Relaxed crystal structures

NiFe2Se3 (Pmmn), relaxed in PBEsol:
{"group": "Pmmn", "origin": 1, "cell": {"a": 10.96, "b": 3.579, "c": 5.512}, "sites": [["Ni", "2a", 0, 0, 0.0017], ["Fe", "4f", 0.3354, 0, -0.0116], ["Se", "2b", 0, 0.5, 0.2686], ["Se", "4f", 0.1694, 0, 0.74]]}

YNi4Cu (P-6m2), relaxed in PBEsol:
{"group": "P-6m2", "cell": {"a": 4.831, "c": 3.923}, "sites": [["Y", "1a", 0, 0, 0], ["Cu", "1c", "1/3", "2/3", 0], ["Ni", "1e", "2/3", "1/3", 0], ["Ni", "3k", 0.5009, 0.4991, 0.5]]}

CaNi4Cu (P-6m2), relaxed in PBEsol:
{"group": "P-6m2", "cell": {"a": 4.866, "c": 3.903}, "sites": [["Ca", "1a", 0, 0, 0], ["Cu", "1c", "1/3", "2/3", 0], ["Ni", "1e", "2/3", "1/3", 0], ["Ni", "3k", 0.501, 0.499, 0.5]]}
